Relaxed structures from a DFT study of these cases:
- the reaction HfI4 → HfI3* + I* on bare Ru(0001)
- HfI4 adsorbed on bare Ru(0001)

They can include metastable forms and reference structures, such as a clean host or a free molecule. Learned potentials proposed many of the starting structures, and made any amorphous part.

A slab (HfI4Ru64), relaxed in r2SCAN+rVV10 with the first 32 atoms held:
69
Lattice="10.788 0 0 -5.394 9.3427 0 0 0 25" pbc="T T F"
Ru 0 1.557 6
Ru 2.697 1.557 6
Ru 5.394 1.557 6
Ru 8.091 1.557 6
Ru -1.348 3.893 6
Ru 1.348 3.893 6
Ru 4.045 3.893 6
Ru 6.743 3.893 6
Ru -2.697 6.228 6
Ru 0 6.228 6
Ru 2.697 6.228 6
Ru 5.394 6.228 6
Ru -4.045 8.564 6
Ru -1.348 8.564 6
Ru 1.348 8.564 6
Ru 4.045 8.564 6
Ru 1.348 0.779 8.126
Ru 4.045 0.779 8.126
Ru 6.743 0.779 8.126
Ru 9.44 0.779 8.126
Ru 0 3.114 8.126
Ru 2.697 3.114 8.126
Ru 5.394 3.114 8.126
Ru 8.091 3.114 8.126
Ru -1.348 5.45 8.126
Ru 1.348 5.45 8.126
Ru 4.045 5.45 8.126
Ru 6.743 5.45 8.126
Ru -2.697 7.786 8.126
Ru 0 7.786 8.126
Ru 2.697 7.786 8.126
Ru 5.394 7.786 8.126
Ru -0.013 1.56 10.248
Ru -2.71 6.234 10.221
Ru 0.017 6.242 10.202
Ru 8.096 1.55 10.25
Ru 2.695 1.559 10.254
Ru 5.388 1.557 10.26
Ru -1.349 3.895 10.261
Ru 1.344 3.892 10.264
Ru 4.034 3.898 10.252
Ru 6.737 3.897 10.254
Ru 2.708 6.231 10.261
Ru 5.379 6.227 10.254
Ru -4.045 8.571 10.265
Ru -1.347 8.572 10.261
Ru 1.345 8.565 10.264
Ru 4.042 8.559 10.274
Ru 1.357 0.797 12.319
Ru 4.022 0.793 12.294
Ru 6.736 0.762 12.313
Ru 9.443 0.753 12.332
Ru 2.715 3.115 12.29
Ru 5.347 3.115 12.323
Ru 8.03 3.091 12.34
Ru -1.343 5.521 12.262
Ru 1.37 5.451 12.326
Ru 4.031 5.451 12.295
Ru 6.731 5.468 12.323
Ru -2.69 7.785 12.321
Ru -0.011 7.775 12.327
Ru 2.725 7.788 12.294
Ru 5.358 7.772 12.289
Ru 0.04 3.109 12.383
Hf -1.545 4.256 14.335
I 6.722 2.374 14.649
I -0.017 1.614 14.695
I 0.554 6.447 14.762
I -3.516 6.588 14.766

A slab (HfI4Ru64), relaxed in r2SCAN+rVV10 with the first 32 atoms held:
69
Lattice="10.788 0 0 -5.394 9.3427 0 0 0 25" pbc="T T F"
Ru 0 1.557 6
Ru 2.697 1.557 6
Ru 5.394 1.557 6
Ru 8.091 1.557 6
Ru -1.348 3.893 6
Ru 1.348 3.893 6
Ru 4.045 3.893 6
Ru 6.743 3.893 6
Ru -2.697 6.228 6
Ru 0 6.228 6
Ru 2.697 6.228 6
Ru 5.394 6.228 6
Ru -4.045 8.564 6
Ru -1.348 8.564 6
Ru 1.348 8.564 6
Ru 4.045 8.564 6
Ru 1.348 0.779 8.126
Ru 4.045 0.779 8.126
Ru 6.743 0.779 8.126
Ru 9.44 0.779 8.126
Ru 0 3.114 8.126
Ru 2.697 3.114 8.126
Ru 5.394 3.114 8.126
Ru 8.091 3.114 8.126
Ru -1.348 5.45 8.126
Ru 1.348 5.45 8.126
Ru 4.045 5.45 8.126
Ru 6.743 5.45 8.126
Ru -2.697 7.786 8.126
Ru 0 7.786 8.126
Ru 2.697 7.786 8.126
Ru 5.394 7.786 8.126
Ru -0.01 1.557 10.239
Ru -2.704 6.214 10.214
Ru -4.047 8.572 10.247
Ru -1.338 8.577 10.214
Ru 2.696 1.552 10.269
Ru 5.396 1.565 10.268
Ru 8.078 1.558 10.27
Ru -1.345 3.9 10.26
Ru 1.349 3.897 10.255
Ru 4.041 3.884 10.255
Ru 6.73 3.887 10.263
Ru 0.007 6.236 10.255
Ru 2.694 6.229 10.264
Ru 5.395 6.228 10.262
Ru 1.343 8.573 10.258
Ru 4.042 8.576 10.255
Ru -2.635 7.767 12.249
Ru 6.742 0.793 12.299
Ru 9.412 0.8 12.325
Ru 0.011 3.127 12.313
Ru 2.701 3.136 12.291
Ru 5.392 3.109 12.301
Ru 8.056 3.097 12.285
Ru 1.338 5.446 12.294
Ru 4.026 5.421 12.327
Ru 6.756 5.44 12.328
Ru -1.346 5.483 12.33
Ru -0.002 7.776 12.29
Ru 2.665 7.799 12.32
Ru 5.357 7.764 12.34
Ru 1.343 0.83 12.369
Ru 4.05 0.777 12.372
Hf -3.695 8.358 14.361
I 4.131 6.994 14.631
I -0.036 1.584 14.653
I -2.727 5.51 14.782
I 4.06 0.486 15.164

A slab (HfI4Ru64), relaxed in r2SCAN+rVV10 with the first 32 atoms held:
69
Lattice="10.788 0 0 -5.394 9.3427 0 0 0 25" pbc="T T F"
Ru 0 1.557 6
Ru 2.697 1.557 6
Ru 5.394 1.557 6
Ru 8.091 1.557 6
Ru -1.348 3.893 6
Ru 1.348 3.893 6
Ru 4.045 3.893 6
Ru 6.743 3.893 6
Ru -2.697 6.228 6
Ru 0 6.228 6
Ru 2.697 6.228 6
Ru 5.394 6.228 6
Ru -4.045 8.564 6
Ru -1.348 8.564 6
Ru 1.348 8.564 6
Ru 4.045 8.564 6
Ru 1.348 0.779 8.126
Ru 4.045 0.779 8.126
Ru 6.743 0.779 8.126
Ru 9.44 0.779 8.126
Ru 0 3.114 8.126
Ru 2.697 3.114 8.126
Ru 5.394 3.114 8.126
Ru 8.091 3.114 8.126
Ru -1.348 5.45 8.126
Ru 1.348 5.45 8.126
Ru 4.045 5.45 8.126
Ru 6.743 5.45 8.126
Ru -2.697 7.786 8.126
Ru 0 7.786 8.126
Ru 2.697 7.786 8.126
Ru 5.394 7.786 8.126
Ru 2.677 1.566 10.208
Ru 5.408 1.565 10.208
Ru -2.683 6.226 10.25
Ru -0.021 6.224 10.249
Ru -1.352 8.562 10.248
Ru -0.018 1.555 10.257
Ru 8.104 1.554 10.258
Ru -1.351 3.893 10.274
Ru 1.347 3.892 10.263
Ru 4.043 3.905 10.263
Ru 6.738 3.892 10.263
Ru 2.701 6.229 10.26
Ru 5.383 6.228 10.26
Ru -4.046 8.565 10.266
Ru 1.345 8.566 10.266
Ru 4.043 8.573 10.26
Ru 4.042 0.845 12.24
Ru 1.338 0.8 12.321
Ru 6.745 0.801 12.323
Ru 9.436 0.79 12.299
Ru -0.041 3.122 12.296
Ru 2.706 3.108 12.324
Ru 5.38 3.108 12.324
Ru 8.126 3.122 12.295
Ru -1.353 5.409 12.309
Ru 1.331 5.438 12.312
Ru 4.042 5.449 12.301
Ru 6.75 5.438 12.312
Ru 2.712 7.792 12.321
Ru 5.373 7.791 12.319
Ru -2.728 7.762 12.37
Ru 0.027 7.762 12.37
Hf -1.341 8.991 14.312
I -4.001 7.021 14.639
I 1.311 7.022 14.638
I 1.964 1.894 14.769
I 6.131 1.893 14.775

A slab (HfI4Ru64), relaxed in r2SCAN+rVV10 with the first 32 atoms held:
69
Lattice="10.788 0 0 -5.394 9.3427 0 0 0 25" pbc="T T F"
Ru 0 1.557 6
Ru 2.697 1.557 6
Ru 5.394 1.557 6
Ru 8.091 1.557 6
Ru -1.348 3.893 6
Ru 1.348 3.893 6
Ru 4.045 3.893 6
Ru 6.743 3.893 6
Ru -2.697 6.228 6
Ru 0 6.228 6
Ru 2.697 6.228 6
Ru 5.394 6.228 6
Ru -4.045 8.564 6
Ru -1.348 8.564 6
Ru 1.348 8.564 6
Ru 4.045 8.564 6
Ru 1.348 0.779 8.126
Ru 4.045 0.779 8.126
Ru 6.743 0.779 8.126
Ru 9.44 0.779 8.126
Ru 0 3.114 8.126
Ru 2.697 3.114 8.126
Ru 5.394 3.114 8.126
Ru 8.091 3.114 8.126
Ru -1.348 5.45 8.126
Ru 1.348 5.45 8.126
Ru 4.045 5.45 8.126
Ru 6.743 5.45 8.126
Ru -2.697 7.786 8.126
Ru 0 7.786 8.126
Ru 2.697 7.786 8.126
Ru 5.394 7.786 8.126
Ru -1.33 3.908 10.199
Ru 4.04 3.901 10.248
Ru 6.728 3.906 10.229
Ru 1.345 8.547 10.213
Ru -0.009 1.564 10.26
Ru 2.692 1.558 10.268
Ru 5.397 1.56 10.258
Ru 8.082 1.556 10.26
Ru 1.353 3.898 10.273
Ru -2.701 6.23 10.255
Ru -0.003 6.23 10.269
Ru 2.697 6.221 10.258
Ru 5.384 6.237 10.251
Ru -4.05 8.567 10.252
Ru -1.349 8.562 10.269
Ru 4.043 8.566 10.268
Ru 1.343 0.758 12.302
Ru 4.025 0.775 12.32
Ru 0.011 3.114 12.33
Ru 2.688 3.147 12.304
Ru 5.391 3.116 12.341
Ru 8.09 3.146 12.252
Ru 1.361 5.434 12.294
Ru -1.365 5.461 12.324
Ru 4.027 5.472 12.29
Ru 6.733 5.494 12.329
Ru 2.711 7.75 12.321
Ru -2.718 7.807 12.296
Ru -0.015 7.785 12.316
Ru 5.4 7.777 12.29
Ru 6.708 0.743 12.358
Ru 9.471 0.775 12.353
Hf 7.425 2.16 14.394
I 4.391 2.381 14.749
I 1.436 8.497 14.653
I -0.452 1.744 14.791
I -2.81 5.108 14.766

A slab (HfI4Ru64), relaxed in r2SCAN+rVV10 with the first 32 atoms held:
69
Lattice="10.788 0 0 -5.394 9.3427 0 0 0 25" pbc="T T F"
Ru 0 1.557 6
Ru 2.697 1.557 6
Ru 5.394 1.557 6
Ru 8.091 1.557 6
Ru -1.348 3.893 6
Ru 1.348 3.893 6
Ru 4.045 3.893 6
Ru 6.743 3.893 6
Ru -2.697 6.228 6
Ru 0 6.228 6
Ru 2.697 6.228 6
Ru 5.394 6.228 6
Ru -4.045 8.564 6
Ru -1.348 8.564 6
Ru 1.348 8.564 6
Ru 4.045 8.564 6
Ru 1.348 0.779 8.126
Ru 4.045 0.779 8.126
Ru 6.743 0.779 8.126
Ru 9.44 0.779 8.126
Ru 0 3.114 8.126
Ru 2.697 3.114 8.126
Ru 5.394 3.114 8.126
Ru 8.091 3.114 8.126
Ru -1.348 5.45 8.126
Ru 1.348 5.45 8.126
Ru 4.045 5.45 8.126
Ru 6.743 5.45 8.126
Ru -2.697 7.786 8.126
Ru 0 7.786 8.126
Ru 2.697 7.786 8.126
Ru 5.394 7.786 8.126
Ru 2.68 1.564 10.212
Ru 5.406 1.563 10.216
Ru -2.694 6.225 10.24
Ru -1.357 8.563 10.246
Ru -0.011 1.559 10.267
Ru 8.102 1.553 10.263
Ru -1.345 3.886 10.271
Ru 1.342 3.889 10.258
Ru 4.034 3.9 10.257
Ru 6.733 3.897 10.259
Ru -0.012 6.222 10.254
Ru 2.694 6.231 10.264
Ru 5.387 6.229 10.255
Ru -4.042 8.57 10.269
Ru 1.347 8.571 10.261
Ru 4.053 8.569 10.255
Ru 4.029 0.845 12.248
Ru 6.74 0.802 12.33
Ru 9.442 0.783 12.301
Ru -0.016 3.113 12.298
Ru 2.705 3.12 12.292
Ru 5.363 3.107 12.329
Ru 8.121 3.1 12.285
Ru -1.358 5.421 12.327
Ru 1.348 5.421 12.32
Ru 4.051 5.452 12.295
Ru 6.723 5.458 12.314
Ru 0.036 7.77 12.339
Ru 2.729 7.79 12.327
Ru 5.371 7.785 12.29
Ru 1.345 0.791 12.37
Ru -2.739 7.763 12.367
Hf -1.318 8.988 14.362
I 1.317 7.089 14.633
I -2.705 6.212 14.655
I 6.055 1.906 14.784
I 1.634 0.996 15.153

A slab (HfI4Ru64), relaxed in r2SCAN+rVV10 with the first 32 atoms held:
69
Lattice="10.788 0 0 -5.394 9.3427 0 0 0 25" pbc="T T F"
Ru 0 1.557 6
Ru 2.697 1.557 6
Ru 5.394 1.557 6
Ru 8.091 1.557 6
Ru -1.348 3.893 6
Ru 1.348 3.893 6
Ru 4.045 3.893 6
Ru 6.743 3.893 6
Ru -2.697 6.228 6
Ru 0 6.228 6
Ru 2.697 6.228 6
Ru 5.394 6.228 6
Ru -4.045 8.564 6
Ru -1.348 8.564 6
Ru 1.348 8.564 6
Ru 4.045 8.564 6
Ru 1.348 0.779 8.126
Ru 4.045 0.779 8.126
Ru 6.743 0.779 8.126
Ru 9.44 0.779 8.126
Ru 0 3.114 8.126
Ru 2.697 3.114 8.126
Ru 5.394 3.114 8.126
Ru 8.091 3.114 8.126
Ru -1.348 5.45 8.126
Ru 1.348 5.45 8.126
Ru 4.045 5.45 8.126
Ru 6.743 5.45 8.126
Ru -2.697 7.786 8.126
Ru 0 7.786 8.126
Ru 2.697 7.786 8.126
Ru 5.394 7.786 8.126
Ru 5.397 1.564 10.22
Ru 1.338 3.892 10.236
Ru 2.693 6.234 10.244
Ru -4.045 8.562 10.246
Ru -1.356 8.569 10.236
Ru 1.356 8.573 10.246
Ru -0.004 1.574 10.251
Ru 2.704 1.562 10.266
Ru 8.085 1.564 10.261
Ru -1.361 3.886 10.253
Ru 4.048 3.881 10.257
Ru 6.75 3.9 10.263
Ru -2.707 6.224 10.254
Ru 0.004 6.23 10.259
Ru 5.391 6.221 10.258
Ru 4.042 8.563 10.263
Ru 1.299 0.74 12.326
Ru 4.123 0.775 12.321
Ru 6.729 0.786 12.297
Ru 9.406 0.789 12.317
Ru -0.023 3.131 12.316
Ru 5.403 3.115 12.314
Ru 8.065 3.103 12.299
Ru -1.381 5.448 12.296
Ru 6.708 5.424 12.3
Ru 1.378 5.46 12.311
Ru 4.061 5.451 12.288
Ru -2.691 7.784 12.317
Ru 0.012 7.805 12.322
Ru 2.683 7.783 12.289
Ru 5.375 7.756 12.317
Ru 2.725 3.175 12.393
Hf 2.882 1.412 14.385
I -1.383 6.98 14.549
I -5.326 9.303 14.627
I 1.272 3.94 14.653
I 4.221 1.288 16.778

A slab (HfI4Ru64), relaxed in r2SCAN+rVV10 with the first 32 atoms held:
69
Lattice="10.788 0 0 -5.394 9.3427 0 0 0 25" pbc="T T F"
Ru 0 1.557 6
Ru 2.697 1.557 6
Ru 5.394 1.557 6
Ru 8.091 1.557 6
Ru -1.348 3.893 6
Ru 1.348 3.893 6
Ru 4.045 3.893 6
Ru 6.743 3.893 6
Ru -2.697 6.228 6
Ru 0 6.228 6
Ru 2.697 6.228 6
Ru 5.394 6.228 6
Ru -4.045 8.564 6
Ru -1.348 8.564 6
Ru 1.348 8.564 6
Ru 4.045 8.564 6
Ru 1.348 0.779 8.126
Ru 4.045 0.779 8.126
Ru 6.743 0.779 8.126
Ru 9.44 0.779 8.126
Ru 0 3.114 8.126
Ru 2.697 3.114 8.126
Ru 5.394 3.114 8.126
Ru 8.091 3.114 8.126
Ru -1.348 5.45 8.126
Ru 1.348 5.45 8.126
Ru 4.045 5.45 8.126
Ru 6.743 5.45 8.126
Ru -2.697 7.786 8.126
Ru 0 7.786 8.126
Ru 2.697 7.786 8.126
Ru 5.394 7.786 8.126
Ru -0.014 1.556 10.224
Ru 2.703 1.562 10.227
Ru 1.353 3.893 10.25
Ru 6.742 3.889 10.246
Ru 5.403 6.218 10.237
Ru -1.35 8.572 10.244
Ru 5.398 1.558 10.261
Ru 8.081 1.551 10.259
Ru -1.343 3.895 10.264
Ru 4.036 3.891 10.263
Ru -2.712 6.236 10.256
Ru -0.003 6.229 10.251
Ru 2.694 6.232 10.257
Ru -4.046 8.562 10.271
Ru 1.342 8.566 10.265
Ru 4.044 8.573 10.253
Ru 4.042 0.794 12.326
Ru 6.751 0.764 12.284
Ru 9.439 0.797 12.333
Ru 1.36 0.87 12.291
Ru 0.025 3.115 12.343
Ru 2.682 3.112 12.288
Ru 5.373 3.11 12.314
Ru 8.07 3.119 12.298
Ru 1.329 5.436 12.286
Ru 4.01 5.435 12.302
Ru 6.752 5.435 12.326
Ru -1.328 5.454 12.282
Ru 5.335 7.74 12.346
Ru -0.004 7.766 12.318
Ru 2.667 7.79 12.316
Ru -2.643 7.744 12.377
Hf -4.202 8.772 14.296
I 6.713 3.845 14.568
I 3.999 7.045 14.668
I -1.291 8.615 14.73
I -0.509 1.815 14.808
